Relaxed point defects in S8O (Pca21)

Each is one defect in a periodic cell, named by the atoms that it adds and removes. Nearby atoms may have rearranged, and its site needn't be the most stable one. Unless it was free, the lattice is the bulk crystal's, which may come from another functional.

One interstitial Co atom (CoO8S64, charge -1), relaxed in r2SCAN+rVV10:
73
Lattice="0 8.0104 -7.9094 0 -8.0104 -7.9094 -13.1763 0 0" pbc="T T T"
S -4.622 0.087 -14.774
S -11.274 -0.149 -14.684
O -2.415 1.451 -13.54
O -8.967 -1.534 -13.306
S -5.327 -2.564 -12.729
S -11.882 2.504 -12.684
S -3.368 1.776 -12.426
S -9.666 -1.502 -12.002
S -12.762 -3.724 -11.936
S -6.859 0.222 -11.838
S -6.243 3.669 -11.78
S -0.239 -0.328 -11.711
S -2.806 3.673 -11.44
S -5.315 -1.073 -11.334
S -11.911 1.018 -11.255
S -2.679 -4.535 -11.101
S -9.249 -3.486 -11.055
S -9.352 4.48 -11.069
S -8.465 -0.142 -10.718
S -1.896 0.06 -10.683
O -4.19 -6.41 -9.377
O -10.737 -1.527 -9.378
O -4.369 1.557 -9.401
O -10.786 6.476 -9.374
S -1.186 -2.538 -8.854
S -1.213 5.406 -8.804
S -7.796 -5.41 -8.732
S -7.805 2.6 -8.738
S -11.58 -4.377 -8.56
S -11.581 3.6 -8.532
S -4.969 4.391 -8.508
S -5.034 -3.534 -8.433
S -3.542 1.472 -8.189
S -3.461 -6.514 -8.085
S -10.055 -1.506 -8.064
S -10.09 6.5 -8.067
S -0.411 -4.264 -8.049
S -0.42 3.703 -8.015
S -6.26 7.785 -7.958
S -12.905 -7.822 -7.864
S -7.011 -3.725 -7.87
S -6.32 -0.226 -7.851
S -12.876 0.212 -7.914
S -6.973 4.283 -7.944
S -7.746 -6.912 -7.351
S -1.157 -1.142 -7.354
S -7.781 1.144 -7.3
S -1.206 6.842 -7.341
S -10.507 -3.487 -7.133
S -3.877 3.443 -7.139
S -10.511 4.517 -7.124
S -3.819 -4.393 -7.031
S -11.245 -0.113 -6.807
S -4.654 0.095 -6.81
O -8.933 -1.59 -5.417
O -2.363 1.515 -5.43
Co -4.416 -4.398 -5.002
S -5.712 -2.65 -4.929
S -1.38 -3.529 -4.772
S -11.945 2.592 -4.824
S -1.586 4.383 -4.588
S -8.399 -4.578 -4.528
S -8.133 3.632 -4.535
S -9.657 -1.533 -4.128
S -3.072 1.491 -4.133
S -12.671 -3.787 -3.976
S -6.135 3.772 -3.972
S -0.257 -0.219 -3.92
S -6.813 0.196 -3.868
S -5.34 -1.178 -3.451
S -11.954 1.137 -3.385
S -8.444 -0.198 -2.788
S -1.89 0.123 -2.833

One interstitial Co atom (CoO8S64, charge -3), loosely relaxed in r2SCAN+rVV10:
73
Lattice="0 8.0104 -7.9094 0 -8.0104 -7.9094 -13.1763 0 0" pbc="T T T"
S -4.416 -0.373 -14.856
S -10.879 -0.086 -14.933
O -8.626 -1.734 -13.271
O -2.307 1.056 -13.195
S -5.401 -2.567 -12.838
S -11.765 2.444 -12.735
S -3.587 1.721 -12.54
S -9.519 -1.616 -12.113
S -12.966 -0.48 -11.933
S -6.182 3.79 -11.928
S -6.852 0.21 -11.803
S -2.698 3.21 -11.452
S -5.328 -1.127 -11.396
S -11.826 1.049 -11.221
S -2.617 -4.442 -11.133
S -9.265 -3.578 -11.028
S -1.633 -0.473 -11.047
S -9.26 4.561 -11.045
S -8.435 -0.256 -10.684
S -1.373 -1.883 -9.578
O -10.845 -1.64 -9.399
O -4.284 1.473 -9.266
O -3.619 -5.962 -9.075
S -7.867 2.579 -8.833
S -7.593 -5.436 -8.672
S -5.125 -3.13 -8.714
S -11.623 3.684 -8.597
S -5.07 4.344 -8.596
S -1.317 5.575 -8.64
S -11.753 -4.673 -8.49
S -0.567 -4.461 -8.121
S -10.168 -1.696 -8.082
S -0.465 3.819 -8.08
S -7.073 4.297 -8.055
S -9.984 6.603 -8.131
S -3.606 1.507 -7.964
S -6.986 -3.598 -7.949
S -12.823 0.331 -7.898
S -6.156 7.66 -7.921
S -1.336 -0.861 -7.806
S -6.424 -0.195 -7.77
S -0.511 -7.455 -7.591
S -3.483 -5.777 -7.595
S -3.705 -3.518 -7.357
S -7.934 1.178 -7.35
S -7.469 -6.93 -7.244
S -10.557 -3.681 -7.186
S -10.497 4.473 -7.163
S -4.002 3.538 -7.123
S -1.238 6.799 -6.934
Co -1.511 -5.864 -6.664
S -11.387 -0.393 -6.714
S -4.848 0.213 -6.62
O -9.016 -1.5 -5.368
O -2.608 1.429 -5.282
S -1.538 -4.045 -5.196
S -11.877 2.351 -4.811
S -5.365 -2.499 -4.739
S -1.479 4.198 -4.74
S -8.185 -4.33 -4.574
S -8.148 3.522 -4.496
S -12.818 -3.907 -4.313
S -9.714 -1.488 -4.061
S -12.676 4.089 -4.11
S -6.146 3.742 -3.992
S -6.939 0.265 -3.862
S -3.187 1.557 -3.921
S -0.477 -0.293 -3.81
S -5.474 -1.079 -3.263
S -12.031 0.929 -3.348
S -8.576 -0.068 -2.785
S -1.999 0.223 -2.628
O -10.685 -1.565 -1.549

One interstitial Co atom (CoO8S64, charge -2, atomic moments summing to 1 μB), relaxed in r2SCAN+rVV10:
73
Lattice="0 8.0104 -7.9094 0 -8.0104 -7.9094 -13.1763 0 0" pbc="T T T"
S -4.62 0.138 -14.877
S -11.4 -0.096 -14.459
Co -5.246 2.005 -13.68
O -2.338 1.582 -13.512
O -9.098 -1.542 -13.169
S -5.437 -2.59 -12.767
S -12.151 2.556 -12.585
S -3.46 1.679 -12.51
S -6.261 3.528 -12.325
S -12.687 -3.748 -11.972
S -9.768 -1.544 -11.853
S -0.328 -0.409 -11.67
S -6.947 0.157 -11.73
S -5.396 -1.155 -11.312
S -2.969 3.486 -11.276
S -2.627 -4.557 -11.242
S -12.159 1.06 -11.138
S -9.289 -3.543 -10.959
S -9.225 4.677 -11.016
S -2.084 -0.208 -10.758
S -8.543 -0.195 -10.581
O -4.475 1.577 -9.459
O -10.756 -1.632 -9.247
S -1.255 -2.559 -8.776
S -7.743 2.719 -8.754
S -1.259 5.497 -8.768
S -4.814 -3.539 -8.646
S -11.569 3.826 -8.646
S -7.623 -5.295 -8.542
S -4.891 4.453 -8.492
S -11.673 -4.431 -8.411
S -3.299 -6.479 -8.312
S -3.562 1.453 -8.313
S -6.861 -3.479 -8.217
S -6.049 7.682 -8.219
S -0.38 3.807 -8.033
S -6.91 4.393 -7.958
S -10.169 6.738 -7.986
S -0.505 -4.273 -7.91
S -10.081 -1.601 -7.926
S -6.343 -0.162 -7.874
S -12.857 0.188 -7.864
S -12.994 -7.714 -7.675
S -1.199 -1.115 -7.321
S -7.753 1.254 -7.312
S -1.298 6.904 -7.281
S -3.927 -4.634 -7.176
S -3.837 3.395 -7.185
S -10.47 4.653 -7.203
S -10.598 -3.553 -6.98
S -4.634 0.094 -6.892
S -7.406 -6.273 -6.674
S -11.261 -0.173 -6.717
O -2.234 1.456 -5.528
O -9.068 -1.569 -5.392
S -8.146 -4.866 -5.201
S -5.503 -2.647 -5.115
S -11.835 2.575 -4.844
S -1.484 4.337 -4.699
S -1.748 -3.501 -4.585
S -8.235 3.613 -4.51
S -2.975 1.435 -4.248
S -9.717 -1.666 -4.041
S -6.87 0.147 -3.97
S -6.208 3.713 -4.045
S -12.971 -3.752 -3.917
S -0.144 -0.24 -3.946
S -5.455 -1.352 -3.553
S -11.858 1.131 -3.399
S -1.805 0.107 -2.908
S -8.461 -0.072 -2.815
O -4.071 1.513 -1.669
O -10.927 -1.195 -1.334

One interstitial Co atom (CoO8S64, atomic moments summing to 1 μB), loosely relaxed in r2SCAN+rVV10:
73
Lattice="0 8.0104 -7.9094 0 -8.0104 -7.9094 -13.1763 0 0" pbc="T T T"
S -4.652 0.001 -14.865
S -11.272 -0.158 -14.689
O -1.904 1.876 -13.418
O -8.998 -1.548 -13.313
S -5.385 -2.597 -12.766
S -11.738 2.663 -12.716
S -2.928 1.681 -12.321
S -9.695 -1.512 -12.009
S -6.147 3.709 -11.979
S -12.765 -3.725 -11.86
S -6.88 0.207 -11.851
S -0.23 -0.107 -11.844
S -5.37 -1.121 -11.35
S -11.891 1.135 -11.243
S -2.75 3.599 -11.22
S -2.697 -4.546 -11.082
S -9.283 -3.49 -11.061
S -9.168 4.545 -10.984
S -1.905 0.307 -10.845
S -8.491 -0.141 -10.736
O -10.819 -1.556 -9.371
O -4.219 1.549 -9.437
O -10.759 6.464 -9.363
S -1.185 5.392 -8.861
S -7.91 -5.497 -8.751
S -7.814 2.565 -8.744
S -5.11 -3.703 -8.598
S -1.324 -2.625 -8.533
S -11.564 3.597 -8.535
S -5.016 4.371 -8.539
S -11.645 -4.406 -8.393
S -3.557 -6.593 -8.257
S -3.479 1.5 -8.161
S -10.092 -1.51 -8.084
S -10.07 6.481 -8.055
S -7.087 -3.803 -7.971
S -0.406 3.701 -8.036
S -12.88 -7.827 -7.899
S -6.284 -0.238 -7.924
S -12.869 0.199 -7.863
S -6.997 4.244 -7.928
S -6.366 7.726 -7.945
S -0.469 -4.335 -7.673
S -1.197 6.838 -7.41
S -7.814 -6.95 -7.31
S -3.973 -4.647 -7.264
S -7.772 1.084 -7.334
S -1.218 -1.082 -7.24
S -3.884 3.463 -7.173
S -10.443 -3.491 -7.116
S -10.503 4.504 -7.114
S -4.634 0.104 -6.862
S -11.232 -0.117 -6.78
O -2.303 1.567 -5.46
Co -0.556 -4.509 -5.433
O -8.952 -1.581 -5.408
S -5.455 -2.601 -4.93
S -2.177 -3.229 -4.823
S -11.951 2.613 -4.785
S -8.199 3.619 -4.56
S -8.188 -4.456 -4.49
S -1.583 4.416 -4.523
S -3.061 1.5 -4.194
S -12.392 -3.584 -4.055
S -9.65 -1.533 -4.105
S -6.864 0.216 -3.959
S -6.191 3.733 -4.029
S -0.254 -0.219 -3.931
S -5.383 -1.156 -3.479
S -11.954 1.132 -3.375
S -8.483 -0.121 -2.85
S -1.907 0.13 -2.875
O -4.29 1.443 -1.634

One interstitial Co atom (CoO8S64, charge +2, atomic moments summing to 2.8 μB), loosely relaxed in r2SCAN+rVV10:
73
Lattice="0 8.0104 -7.9094 0 -8.0104 -7.9094 -13.1763 0 0" pbc="T T T"
S -11.343 -0.138 -14.758
S -4.718 0.247 -14.514
O -9.168 -1.507 -13.266
O -2.389 1.646 -13.327
S -5.295 -2.539 -12.786
S -12.047 2.55 -12.768
Co -5.337 1.493 -12.578
S -9.828 -1.508 -11.951
S -7.121 0.109 -12.044
S -3.06 1.628 -12.008
S -12.736 -3.772 -11.899
S -0.409 -0.231 -11.925
S -6.223 3.566 -11.938
S -5.425 -1.002 -11.43
S -12.092 1.092 -11.325
S -2.684 -4.568 -11.185
S -9.269 4.428 -11.073
S -9.241 -3.404 -11.01
S -2.633 3.546 -11.029
S -2.023 0.074 -10.812
S -8.605 0.016 -10.733
O -10.738 -1.512 -9.371
O -4.217 1.555 -9.445
O -10.71 6.454 -9.409
O -4.189 -6.518 -9.306
S -7.716 -5.404 -8.876
S -1.195 -2.584 -8.817
S -1.235 5.367 -8.808
S -7.823 2.576 -8.716
S -11.576 -4.399 -8.565
S -4.948 -3.603 -8.555
S -11.595 3.603 -8.537
S -5.007 4.385 -8.491
S -10.041 -1.516 -8.06
S -3.493 1.483 -8.148
S -10.089 6.497 -8.066
S -12.953 -7.824 -7.973
S -3.448 -6.459 -8.041
S -0.397 -4.272 -7.997
S -6.943 -3.732 -8.004
S -0.413 3.703 -7.962
S -6.317 -0.234 -7.93
S -12.847 0.204 -7.879
S -7.009 4.268 -7.922
S -6.327 7.811 -7.742
S -7.821 -6.836 -7.424
S -1.183 -1.127 -7.38
S -1.261 6.858 -7.41
S -7.766 1.107 -7.293
S -10.46 -3.521 -7.168
S -3.836 -4.477 -7.143
S -3.91 3.422 -7.133
S -10.512 4.522 -7.14
S -4.641 0.062 -6.896
S -11.234 -0.167 -6.774
O -2.362 1.47 -5.502
O -8.902 -1.623 -5.407
S -5.301 -2.774 -4.88
S -11.857 2.582 -4.8
S -8.278 -4.507 -4.595
S -1.532 4.33 -4.639
S -1.577 -3.543 -4.533
S -8.129 3.747 -4.525
S -3.055 1.443 -4.196
S -9.617 -1.559 -4.119
S -12.744 -3.745 -4.02
S -0.201 -0.225 -3.97
S -6.766 0.042 -3.954
S -6.137 3.859 -3.959
S -5.284 -1.344 -3.452
S -11.893 1.103 -3.386
S -1.847 0.113 -2.898
S -8.36 -0.277 -2.811

One interstitial Na atom (NaO8S64, charge +1), loosely relaxed in r2SCAN+rVV10:
73
Lattice="0 8.0104 -7.9094 0 -8.0104 -7.9094 -13.1763 0 0" pbc="T T T"
S -11.394 -0.091 -14.748
S -4.622 0.196 -14.742
O -2.361 1.532 -13.387
O -9.245 -1.422 -13.21
S -11.918 2.597 -12.76
S -5.229 -2.571 -12.553
S -3.066 1.519 -12.085
S -6.171 3.753 -11.953
S -12.729 -3.726 -11.914
S -0.268 -0.202 -11.882
S -9.808 -1.448 -11.834
S -6.921 0.203 -11.846
S -11.956 1.138 -11.326
S -5.385 -1.044 -11.193
S -2.639 -4.544 -11.1
S -2.659 3.493 -11.149
S -9.287 4.554 -11.106
S -9.291 -3.439 -11.029
S -1.899 0.138 -10.794
S -8.524 -0.071 -10.688
O -4.165 -6.39 -9.386
O -4.195 1.504 -9.377
O -10.728 -1.496 -9.332
S -7.79 2.548 -8.862
S -7.759 -5.244 -8.81
S -1.171 -2.565 -8.813
S -1.261 5.397 -8.827
S -11.621 3.63 -8.562
S -4.864 4.354 -8.641
S -11.537 -4.353 -8.513
S -4.909 -3.528 -8.516
S -6.918 4.296 -8.292
S -3.43 -6.422 -8.107
S -3.477 1.478 -8.087
S -10.18 6.551 -8.064
S -13.009 -7.789 -7.962
S -0.368 -4.245 -7.986
S -6.92 -3.59 -7.968
S -10.042 -1.468 -8.016
S -0.442 3.722 -8.001
S -12.863 0.239 -7.899
S -6.306 -0.176 -7.813
S -7.733 -6.726 -7.417
S -1.183 -1.102 -7.384
S -1.286 6.866 -7.4
S -7.755 1.226 -7.301
S -3.836 -4.465 -7.12
S -10.459 -3.451 -7.1
S -3.903 3.474 -7.14
S -10.568 4.554 -7.145
S -11.256 -0.094 -6.774
S -4.652 0.149 -6.757
Na -7.388 6.074 -6.311
O -2.363 1.555 -5.467
O -8.953 -1.474 -5.406
S -5.353 -2.561 -4.824
S -11.909 2.6 -4.807
S -8.177 -4.347 -4.594
S -1.541 -3.616 -4.622
S -1.547 4.392 -4.577
S -8.132 3.751 -4.536
S -3.066 1.507 -4.165
S -9.676 -1.465 -4.117
S -12.727 -3.726 -4.04
S -0.253 -0.206 -3.977
S -6.865 0.235 -3.895
S -6.143 3.757 -3.9
S -5.367 -1.112 -3.382
S -11.961 1.133 -3.379
S -1.909 0.098 -2.91
S -8.495 -0.107 -2.804
O -10.809 -1.504 -1.49
S -6.231 -0.056 -0.078

One interstitial Na atom (NaO8S64, charge -1), loosely relaxed in r2SCAN+rVV10:
73
Lattice="0 8.0104 -7.9094 0 -8.0104 -7.9094 -13.1763 0 0" pbc="T T T"
S -11.273 -0.169 -14.712
S -4.741 0.282 -14.566
O -8.983 -1.509 -13.358
O -2.484 1.575 -13.229
S -12.251 2.576 -12.931
S -5.391 -2.573 -12.711
S -9.726 -1.493 -12.079
S -12.739 -3.852 -11.944
S -3.15 1.497 -11.914
S -0.354 -0.239 -11.847
S -6.905 0.212 -11.805
S -9.411 4.021 -11.712
S -5.92 3.698 -11.56
S -12.084 1.182 -11.427
S -5.423 -1.134 -11.258
S -2.702 -4.518 -11.11
S -9.341 -3.47 -11.144
S -2.613 3.4 -10.877
S -8.562 -0.131 -10.748
S -1.956 0.068 -10.704
S -7.872 -6.066 -9.471
O -10.922 -1.603 -9.449
O -10.924 6.408 -9.393
O -4.176 -6.468 -9.313
O -4.149 1.578 -9.254
S -1.304 -2.647 -8.846
S -7.743 2.659 -8.814
S -11.704 -4.511 -8.677
S -1.221 5.362 -8.726
S -5.027 -3.448 -8.624
S -7.033 -3.559 -8.455
S -11.572 3.572 -8.53
S -4.928 4.439 -8.397
S -10.196 -1.636 -8.156
S -10.13 6.475 -8.16
S -0.511 -4.353 -8.055
S -3.523 -6.418 -7.979
S -3.446 1.537 -7.953
S -12.919 -7.835 -7.866
S -6.241 -0.132 -7.908
S -12.963 0.137 -7.881
S -0.38 3.685 -7.922
S -6.965 4.329 -7.949
S -6.279 7.704 -7.766
S -7.846 -6.965 -7.64
S -1.305 -1.2 -7.401
S -7.783 1.187 -7.403
S -10.565 -3.634 -7.288
S -1.22 6.834 -7.308
S -10.468 4.495 -7.15
S -4.064 -4.384 -7.137
S -3.9 3.494 -6.981
S -11.374 -0.36 -6.783
S -4.665 0.163 -6.719
Na -7.19 -2.184 -6.196
O -9.304 -1.793 -5.775
O -2.424 1.445 -5.345
S -11.946 2.463 -4.861
S -7.693 -4.606 -4.711
S -8.202 3.657 -4.61
S -1.551 4.303 -4.614
S -1.774 -3.579 -4.448
S -5.035 -2.619 -4.432
S -9.745 -2.003 -4.292
S -12.881 -3.696 -4.194
S -6.825 0.151 -4.016
S -3.107 1.478 -4.029
S -6.204 3.742 -4.021
S -0.328 -0.287 -3.879
S -11.929 0.991 -3.447
S -5.299 -1.015 -3.192
S -8.425 0.19 -2.781
S -1.878 0.167 -2.718

One interstitial Na atom (NaO8S64, atomic moments summing to 0.6 μB), loosely relaxed in r2SCAN+rVV10:
73
Lattice="0 8.0104 -7.9094 0 -8.0104 -7.9094 -13.1763 0 0" pbc="T T T"
S -11.273 -0.153 -14.742
S -4.701 0.125 -14.64
O -8.975 -1.511 -13.364
O -2.448 1.504 -13.308
S -12.096 2.532 -12.846
S -5.38 -2.592 -12.743
S -9.709 -1.508 -12.08
S -12.738 -3.82 -11.96
S -3.134 1.452 -11.998
S -0.333 -0.27 -11.86
S -6.907 0.196 -11.812
S -6.122 3.699 -11.723
S -12.038 1.107 -11.372
S -5.421 -1.158 -11.284
S -9.323 -3.501 -11.162
S -9.422 4.28 -11.194
S -2.685 -4.555 -11.139
S -2.68 3.391 -11.002
S -1.957 0.041 -10.75
S -8.551 -0.154 -10.74
O -10.848 -1.593 -9.412
O -10.898 6.415 -9.408
O -4.16 -6.534 -9.337
O -4.186 1.55 -9.348
S -7.724 -5.565 -9.033
S -1.299 -2.677 -8.814
S -7.789 2.657 -8.811
S -1.228 5.369 -8.778
S -11.659 -4.478 -8.613
S -4.897 -3.648 -8.605
S -11.583 3.579 -8.528
S -4.961 4.405 -8.482
S -6.953 -3.77 -8.334
S -10.12 6.481 -8.159
S -10.181 -1.59 -8.091
S -3.465 1.512 -8.057
S -3.491 -6.542 -8.019
S -0.473 -4.363 -8.019
S -6.26 -0.147 -7.965
S -0.402 3.695 -7.957
S -6.981 4.326 -7.968
S -12.914 -7.832 -7.911
S -12.97 0.139 -7.927
S -6.304 7.774 -7.852
S -7.768 -6.84 -7.429
S -1.282 -1.206 -7.393
S -7.77 1.186 -7.403
S -1.218 6.841 -7.357
S -10.561 -3.594 -7.201
S -10.479 4.51 -7.153
S -3.958 -4.544 -7.098
S -3.905 3.466 -7.076
S -11.37 -0.242 -6.807
S -4.655 0.115 -6.807
Na -7.296 -2.065 -6.195
O -9.309 -1.706 -5.478
O -2.413 1.448 -5.428
S -11.93 2.503 -4.871
S -8.07 -4.464 -4.568
S -5.175 -2.633 -4.561
S -8.203 3.635 -4.648
S -1.553 4.312 -4.628
S -1.695 -3.659 -4.533
S -12.835 -3.767 -4.124
S -9.953 -1.782 -4.105
S -3.093 1.457 -4.111
S -6.203 3.711 -4.079
S -6.844 0.198 -4
S -0.291 -0.278 -3.94
S -11.936 1.035 -3.45
S -5.311 -1.026 -3.28
S -8.459 0.077 -2.861
S -1.889 0.108 -2.821
